Relaxed crystal structures

In4B (P4/mmm), relaxed in r2SCAN:
{"group": "P4/mmm", "cell": {"a": 8.597, "c": 3.14}, "sites": [["In", "4j", 0.3256, 0.3256, 0], ["In", "4m", 0.3036, 0, 0.5], ["B", "2g", 0, 0, 0.2547]]}

In4B (P2/m), relaxed in r2SCAN:
{"group": "P2/m", "cell": {"a": 5.757, "b": 3.392, "c": 41.284, "beta": 93.37}, "sites": [["B", "1b", 0, 0.5, 0], ["B", "1d", 0.5, 0, 0], ["B", "1e", 0.5, 0.5, 0], ["B", "4o", 0.243, 0.246, 0.0002], ["In", "2m", 0.0382, 0, 0.0671], ["In", "2n", 0.5475, 0.5, 0.0815], ["In", "2m", 0.7496, 0, 0.1439], ["In", "2n", 0.2288, 0.5, 0.1417], ["In", "2m", 0.4272, 0, 0.2059], ["In", "2n", 0.9301, 0.5, 0.208], ["In", "2m", 0.1198, 0, 0.2719], ["In", "2n", 0.6161, 0.5, 0.2711], ["In", "2m", 0.799, 0, 0.3366], ["In", "2n", 0.3001, 0.5, 0.337], ["In", "2m", 0.4797, 0, 0.4023], ["In", "2n", 0.9797, 0.5, 0.4021], ["In", "2m", 0.1615, 0, 0.4673], ["In", "2n", 0.6618, 0.5, 0.4674]]}

In4B (R-3m), relaxed in r2SCAN:
{"group": "R-3m", "cell": {"a": 4.827, "c": 211.517}, "sites": [["B", "18h", 0.8823, 0.1177, 0.0064], ["B", "18h", 0.1969, 0.8031, 0.0015], ["In", "6c", 0, 0, 0.6802], ["In", "6c", 0, 0, 0.3533], ["In", "6c", 0, 0, 0.0266], ["In", "6c", 0, 0, 0.6998], ["In", "6c", 0, 0, 0.3725], ["In", "6c", 0, 0, 0.046], ["In", "6c", 0, 0, 0.7192], ["In", "6c", 0, 0, 0.3923], ["In", "6c", 0, 0, 0.0655], ["In", "6c", 0, 0, 0.7387], ["In", "6c", 0, 0, 0.4119], ["In", "6c", 0, 0, 0.0851], ["In", "6c", 0, 0, 0.7583], ["In", "6c", 0, 0, 0.4315], ["In", "6c", 0, 0, 0.1046], ["In", "6c", 0, 0, 0.7779], ["In", "6c", 0, 0, 0.451], ["In", "6c", 0, 0, 0.1243], ["In", "6c", 0, 0, 0.7974], ["In", "6c", 0, 0, 0.4707], ["In", "6c", 0, 0, 0.1438], ["In", "6c", 0, 0, 0.817], ["In", "6c", 0, 0, 0.4902], ["In", "6c", 0, 0, 0.1634]]}

In4B (R-3), relaxed in r2SCAN:
{"group": "R-3", "cell": {"a": 9.642, "c": 52.957}, "sites": [["B", "18f", 0.122, 0.0634, 0.0253], ["B", "18f", 0.1971, 0.1013, -0.0059], ["In", "18f", 0.4597, 0.2212, -0.0176], ["In", "18f", 0.3041, 0.1573, 0.0574], ["In", "18f", 0.0231, 0.5021, 0.0567], ["In", "6c", 0, 0, 0.7014], ["In", "6c", 0, 0, 0.4208], ["In", "18f", 0.7776, 0.8481, 0.1009], ["In", "18f", 0.8615, 0.5219, 0.1057], ["In", "6c", 0, 0, 0.1523], ["In", "18f", 0.3911, 0.0851, 0.1471], ["In", "18f", 0.5397, 0.8427, 0.1399]]}

In4B (C2/m), relaxed in r2SCAN:
{"group": "C2/m", "cell": {"a": 21.848, "b": 23.686, "c": 5.31, "beta": 96.48}, "sites": [["B", "4i", -0.0005, 0, 0.3374], ["B", "4i", 0.0679, 0, 0.1743], ["B", "8j", 0.0557, 0.037, -0.1155], ["B", "8j", 0.0209, 0.0599, 0.1525], ["In", "4i", 0.1666, 0, 0.3746], ["In", "4i", 0.2474, 0, -0.1297], ["In", "4i", 0.3364, 0, 0.3353], ["In", "4i", 0.4492, 0, -0.2415], ["In", "8j", 0.0578, 0.1452, 0.3254], ["In", "8j", 0.1385, 0.0938, -0.2119], ["In", "8j", 0.2311, 0.1108, 0.3032], ["In", "8j", 0.3412, 0.0958, -0.2294], ["In", "8j", 0.4437, 0.0873, 0.2471], ["In", "8j", 0.0561, 0.2206, -0.187], ["In", "8j", 0.1586, 0.2311, 0.2855], ["In", "8j", 0.2314, 0.1903, -0.1979], ["In", "8j", 0.3472, 0.1867, 0.243], ["In", "8j", 0.4544, 0.1805, -0.2709]]}

In4B (C2/m), relaxed in r2SCAN:
{"group": "C2/m", "cell": {"a": 9.406, "b": 5.576, "c": 53.573, "beta": 104.26}, "sites": [["B", "8j", 0.1679, 0.1691, -0.0001], ["B", "8j", 0.023, 0.2548, 0.0163], ["B", "4i", 0.1318, 0, 0.0265], ["B", "4i", -0.0567, 0, 0.0267], ["In", "4i", 0.581, 0, 0.0576], ["In", "4i", 0.9128, 0, 0.0691], ["In", "4i", 0.2821, 0, 0.0688], ["In", "4i", 0.5292, 0, 0.1257], ["In", "4i", 0.8539, 0, 0.1242], ["In", "4i", 0.1772, 0, 0.1172], ["In", "4i", 0.5921, 0, 0.1848], ["In", "4i", 0.9225, 0, 0.1829], ["In", "4i", 0.2455, 0, 0.1765], ["In", "4i", 0.6007, 0, 0.2416], ["In", "4i", 0.9285, 0, 0.2389], ["In", "4i", 0.2637, 0, 0.2379], ["In", "4i", 0.6127, 0, 0.2988], ["In", "4i", 0.9421, 0, 0.2963], ["In", "4i", 0.2787, 0, 0.2971], ["In", "4i", 0.6298, 0, 0.3558], ["In", "4i", 0.9645, 0, 0.3557], ["In", "4i", 0.2963, 0, 0.3548], ["In", "4i", 0.6425, 0, 0.4136], ["In", "4i", 0.9777, 0, 0.4139], ["In", "4i", 0.3076, 0, 0.4121], ["In", "4i", 0.6616, 0, 0.4725], ["In", "4i", 0.9931, 0, 0.4713], ["In", "4i", 0.3231, 0, 0.4696]]}

In4B (P2/m), relaxed in r2SCAN:
{"group": "P2/m", "cell": {"a": 5.129, "b": 4.695, "c": 57.323, "beta": 91.92}, "sites": [["B", "2m", 0.3376, 0, 0.0004], ["B", "2m", 0.1562, 0, 0.026], ["B", "4o", 0.1549, 0.3143, 0.0085], ["B", "4o", -0.135, 0.1768, 0.0204], ["In", "2m", 0.3652, 0, 0.0623], ["In", "2n", 0.6702, 0.5, 0.045], ["In", "2m", 0.8435, 0, 0.0944], ["In", "2n", 0.2524, 0.5, 0.0946], ["In", "2m", 0.2508, 0, 0.1362], ["In", "2n", 0.7113, 0.5, 0.1318], ["In", "2m", 0.7391, 0, 0.1722], ["In", "2n", 0.1901, 0.5, 0.1726], ["In", "2m", 0.2617, 0, 0.2109], ["In", "2n", 0.726, 0.5, 0.211], ["In", "2m", 0.7601, 0, 0.2494], ["In", "2n", 0.2314, 0.5, 0.2493], ["In", "2m", 0.2518, 0, 0.2878], ["In", "2n", 0.7279, 0.5, 0.2878], ["In", "2m", 0.7594, 0, 0.3263], ["In", "2n", 0.2401, 0.5, 0.3263], ["In", "2m", 0.2606, 0, 0.3648], ["In", "2n", 0.7465, 0.5, 0.3649], ["In", "2m", 0.7516, 0, 0.4035], ["In", "2n", 0.2424, 0.5, 0.4034], ["In", "2m", 0.2528, 0, 0.4421], ["In", "2n", 0.7467, 0.5, 0.442], ["In", "2m", 0.7534, 0, 0.4807], ["In", "2n", 0.2514, 0.5, 0.4807]]}

In4B (Cmmm), relaxed in r2SCAN:
{"group": "Cmmm", "cell": {"a": 4.746, "b": 119.543, "c": 4.781}, "sites": [["B", "8o", 0.3153, 0, 0.1864], ["B", "8n", 0, 0.0074, 0.3081], ["B", "8p", 0.1785, 0.0117, 0], ["In", "4i", 0, 0.4732, 0], ["In", "4j", 0, 0.0277, 0.5], ["In", "4i", 0, 0.047, 0], ["In", "4j", 0, 0.4547, 0.5], ["In", "4i", 0, 0.4337, 0], ["In", "4j", 0, 0.0654, 0.5], ["In", "4i", 0, 0.0854, 0], ["In", "4j", 0, 0.4149, 0.5], ["In", "4i", 0, 0.3951, 0], ["In", "4j", 0, 0.1046, 0.5], ["In", "4i", 0, 0.1242, 0], ["In", "4j", 0, 0.3758, 0.5], ["In", "4i", 0, 0.3564, 0], ["In", "4j", 0, 0.1435, 0.5], ["In", "4i", 0, 0.1629, 0], ["In", "4j", 0, 0.3371, 0.5], ["In", "4i", 0, 0.3178, 0], ["In", "4j", 0, 0.1822, 0.5], ["In", "4i", 0, 0.2015, 0], ["In", "4j", 0, 0.2984, 0.5], ["In", "4i", 0, 0.2791, 0], ["In", "4j", 0, 0.221, 0.5], ["In", "4i", 0, 0.2403, 0], ["In", "4j", 0, 0.2597, 0.5]]}

In4B (P2/m), relaxed in r2SCAN:
{"group": "P2/m", "cell": {"a": 5.744, "b": 3.246, "c": 98.327, "beta": 94.32}, "sites": [["B", "2m", 0.0122, 0, 0.0089], ["B", "2m", 0.5114, 0, 0.0089], ["B", "2n", 0.0222, 0.5, 0.0159], ["B", "2n", 0.5204, 0.5, 0.0159], ["B", "4o", 0.2779, 0.2451, 0.021], ["B", "4o", 0.7774, 0.2459, 0.0207], ["In", "2m", -0.1856, 0, 0.0489], ["In", "2n", 0.3173, 0.5, 0.0512], ["In", "2m", 0.8349, 0, 0.0809], ["In", "2n", 0.3365, 0.5, 0.0825], ["In", "2m", 0.5398, 0, 0.1096], ["In", "2n", 1.0334, 0.5, 0.1092], ["In", "2m", 0.24, 0, 0.1368], ["In", "2n", 0.742, 0.5, 0.1375], ["In", "2n", 0.7656, 0.5, 0.1685], ["In", "2m", 0.265, 0, 0.1679], ["In", "2n", 0.4654, 0.5, 0.1959], ["In", "2m", 0.9676, 0, 0.196], ["In", "2n", 0.1745, 0.5, 0.224], ["In", "2m", 0.674, 0, 0.2238], ["In", "2m", 0.6979, 0, 0.2549], ["In", "2n", 0.1984, 0.5, 0.2551], ["In", "2m", 0.4067, 0, 0.283], ["In", "2n", 0.9059, 0.5, 0.2829], ["In", "2m", 0.1078, 0, 0.3111], ["In", "2n", 0.608, 0.5, 0.3111], ["In", "2m", 0.815, 0, 0.3392], ["In", "2n", 0.3147, 0.5, 0.3392], ["In", "2n", 0.3468, 0.5, 0.3701], ["In", "2m", 0.8469, 0, 0.3701], ["In", "2n", 0.0505, 0.5, 0.3977], ["In", "2m", 0.5503, 0, 0.3977], ["In", "2m", 0.5817, 0, 0.4286], ["In", "2n", 0.0817, 0.5, 0.4287], ["In", "2m", 0.2859, 0, 0.4566], ["In", "2n", 0.7859, 0.5, 0.4566], ["In", "2m", -0.016, 0, 0.4844], ["In", "2n", 0.484, 0.5, 0.4844]]}

In4B (C2/m), relaxed in r2SCAN:
{"group": "C2/m", "cell": {"a": 9.269, "b": 4.687, "c": 63.988, "beta": 96.72}, "sites": [["B", "8j", 0.1638, 0.1833, 0.0004], ["B", "8j", 0.0097, 0.3129, 0.0142], ["B", "4i", 0.1074, 0, 0.0225], ["B", "4i", -0.0778, 0, 0.0218], ["In", "4i", 0.7574, 0, 0.0457], ["In", "4i", 0.1226, 0, 0.0634], ["In", "4i", 0.4633, 0, 0.0823], ["In", "4i", 0.7834, 0, 0.1031], ["In", "4i", 0.1064, 0, 0.122], ["In", "4i", 0.4337, 0, 0.1422], ["In", "4i", 0.7629, 0, 0.1611], ["In", "4i", 0.0922, 0, 0.1802], ["In", "4i", 0.4184, 0, 0.1996], ["In", "4i", 0.7454, 0, 0.219], ["In", "4i", 0.0724, 0, 0.2384], ["In", "4i", 0.3992, 0, 0.258], ["In", "4i", 0.7267, 0, 0.277], ["In", "4i", 0.0547, 0, 0.2964], ["In", "4i", 0.3832, 0, 0.3158], ["In", "4i", 0.7116, 0, 0.3352], ["In", "4i", 0.0398, 0, 0.3549], ["In", "4i", 0.3679, 0, 0.3741], ["In", "4i", 0.6961, 0, 0.3934], ["In", "4i", 0.0241, 0, 0.4128], ["In", "4i", 0.3523, 0, 0.4322], ["In", "4i", 0.6805, 0, 0.4517], ["In", "4i", 0.0083, 0, 0.471], ["In", "4i", 0.3363, 0, 0.4903]]}

In4B (P2/m), relaxed in r2SCAN:
{"group": "P2/m", "cell": {"a": 5.686, "b": 3.261, "c": 88.136, "beta": 78.22}, "sites": [["B", "2m", 0.4653, 0, 0.0099], ["B", "2n", -0.031, 0.5, 0.0097], ["B", "2n", 0.441, 0.5, 0.0183], ["B", "4o", 0.1763, 0.2485, 0.0197], ["B", "4o", 0.6975, 0.2493, 0.0198], ["In", "2m", 0.068, 0, 0.0506], ["In", "2n", 0.5682, 0.5, 0.0523], ["In", "2m", 0.9273, 0, 0.0871], ["In", "2n", 0.4234, 0.5, 0.0883], ["In", "2m", 0.5081, 0, 0.1197], ["In", "2n", 1.0049, 0.5, 0.1197], ["In", "2m", 0.0809, 0, 0.1516], ["In", "2n", 0.5802, 0.5, 0.1519], ["In", "2m", 0.6513, 0, 0.1841], ["In", "2n", 0.1501, 0.5, 0.1842], ["In", "2m", 0.5329, 0, 0.2195], ["In", "2n", 1.0328, 0.5, 0.2196], ["In", "2m", 0.1016, 0, 0.2519], ["In", "2n", 0.6014, 0.5, 0.2519], ["In", "2m", 0.6745, 0, 0.2843], ["In", "2n", 0.1744, 0.5, 0.2843], ["In", "2m", 0.2421, 0, 0.3165], ["In", "2n", 0.7419, 0.5, 0.3165], ["In", "2m", 0.1223, 0, 0.3519], ["In", "2n", 0.6223, 0.5, 0.3519], ["In", "2m", 0.6949, 0, 0.384], ["In", "2n", 0.1949, 0.5, 0.384], ["In", "2m", 0.268, 0, 0.4161], ["In", "2n", 0.7677, 0.5, 0.4161], ["In", "2m", 0.1458, 0, 0.4515], ["In", "2n", 0.646, 0.5, 0.4515], ["In", "2m", 0.7151, 0, 0.4838], ["In", "2n", 0.2152, 0.5, 0.4838]]}

In4B (C2/m), relaxed in r2SCAN:
{"group": "C2/m", "cell": {"a": 5.713, "b": 3.092, "c": 76.409, "beta": 95.53}, "sites": [["In", "4i", 0.0945, 0, 0.0527], ["In", "4i", 0.1795, 0, 0.0937], ["In", "4i", -0.0126, 0, 0.2079], ["In", "4i", 0.0304, 0, 0.248], ["In", "4i", 0.3672, 0, 0.3635], ["In", "4i", 0.4132, 0, 0.4038], ["In", "4i", 0.0967, 0, 0.4411], ["In", "4i", 0.1457, 0, 0.4814], ["In", "4i", 0.3547, 0, 0.6735], ["In", "4i", 0.4153, 0, 0.7138], ["In", "4i", 0.3851, 0, 0.8292], ["In", "4i", 0.4399, 0, 0.8695], ["B", "4i", 0.0251, 0, 0.0202], ["B", "4i", 0.1513, 0, 0.9986], ["B", "4i", 0.3387, 0, 0.0179]]}
